Relaxed surfaces of LiIn2AsSe2 (I-4m2)

Miller indices refer to the conventional cell with roughly a = 4.2 Å, c = 18.3 Å. A slab's termination, or an adsorbate's site, needn't be the most stable one. Unless it was free, the lattice is the bulk crystal's, which may come from another functional.

A (001) slab (4 As, 8 In, 4 Li and 8 Se atoms), relaxed in r2SCAN+rVV10:
24
Lattice="5.968 0 0 0 5.968 0 0 0 32.2253" pbc="T T F"
Li 0 0 7.829
Se 1.618 1.618 8.539
Se 4.35 4.35 8.539
In 2.984 0 10.098
In 0 2.984 10.098
As 4.487 1.481 11.643
As 1.481 4.487 11.643
In 0 0 13.202
In 2.984 2.984 13.165
Se 1.5 1.5 14.727
Se 4.468 4.468 14.727
Li 2.984 0 16.113
Li 0 2.984 16.113
Se 4.484 1.484 17.499
Se 1.484 4.484 17.499
In 2.984 2.984 19.023
In 0 0 19.061
As 1.503 1.503 20.582
As 4.465 4.465 20.582
In 2.984 0 22.127
In 0 2.984 22.127
Se 4.602 1.366 23.687
Se 1.366 4.602 23.687
Li 2.984 2.984 24.397

A (001) slab (2 As, 4 In, 2 Li and 4 Se atoms), relaxed in r2SCAN+rVV10 with the first 6 atoms held:
12
Lattice="4.22 0 0 0 4.22 0 0 0 30.8386" pbc="T T F"
As 2.11 0 11.641
In 0 0 13.182
Se 0 2.11 14.726
Li 2.11 2.11 16.113
Se 2.11 0 17.499
In 0 0 19.044
Li 0 0 7.378
Se 0 2.11 8.457
In 2.11 2.11 10.11
As 0 2.11 20.562
In 2.11 2.11 22.162
Se 2.11 0 23.661

A (116) slab (5 As, 10 In, 5 Li and 10 Se atoms), relaxed in r2SCAN+rVV10:
30
Lattice="5.968 0 0 0 12.6534 0 0 0 22.9224" pbc="T T F"
As 4.339 6.416 6.921
Se 4.401 2.128 7.116
Se 4.569 10.578 7.092
Li 5.798 0.011 7.444
In 5.591 4.326 7.708
In 5.696 8.478 7.746
Li 3.186 10.586 9.181
Se 1.568 12.556 9.237
In 3.028 2.04 9.329
In 3.109 6.379 9.275
As 1.581 4.231 9.396
Se 1.66 8.54 9.453
Se 4.523 10.461 11.408
In 0.075 12.577 11.375
As 4.56 2.105 11.461
In 0.075 4.285 11.548
Se 4.523 6.401 11.514
Li 0.124 8.431 11.461
Se 1.66 8.323 13.469
As 1.581 12.631 13.526
In 3.028 2.169 13.593
In 3.109 10.484 13.648
Se 1.568 4.306 13.686
Li 3.186 6.277 13.742
In 5.696 8.384 15.176
In 5.591 12.536 15.214
Li 5.798 4.198 15.478
Se 4.401 2.081 15.806
Se 4.569 6.284 15.831
As 4.339 10.446 16.001

A (100) slab (5 As, 10 In, 5 Li and 10 Se atoms), relaxed in r2SCAN+rVV10:
30
Lattice="4.22 0 0 0 17.8853 0 0 0 22.78" pbc="T T F"
Se 2.11 7.491 6.925
As 2.11 13.484 6.857
Se 2.11 1.51 6.985
Li 0 0.298 7.344
In 0 6.179 7.639
In 0 12.235 7.653
In 2.11 14.857 9.142
In 2.11 2.686 9.161
Li 2.11 8.892 9.211
Se 0 16.399 9.209
As 0 4.3 9.345
Se 0 10.238 9.306
Se 2.11 1.315 11.39
In 0 5.918 11.39
Se 2.11 7.501 11.39
In 0 11.846 11.39
As 2.11 13.401 11.39
Li 0 17.738 11.39
As 0 4.3 13.434
Se 0 10.238 13.474
In 2.11 2.686 13.619
Li 2.11 8.892 13.569
In 2.11 14.857 13.638
Se 0 16.399 13.571
In 0 6.179 15.141
In 0 12.235 15.127
Li 0 0.298 15.436
Se 2.11 1.51 15.795
Se 2.11 7.491 15.855
As 2.11 13.484 15.923
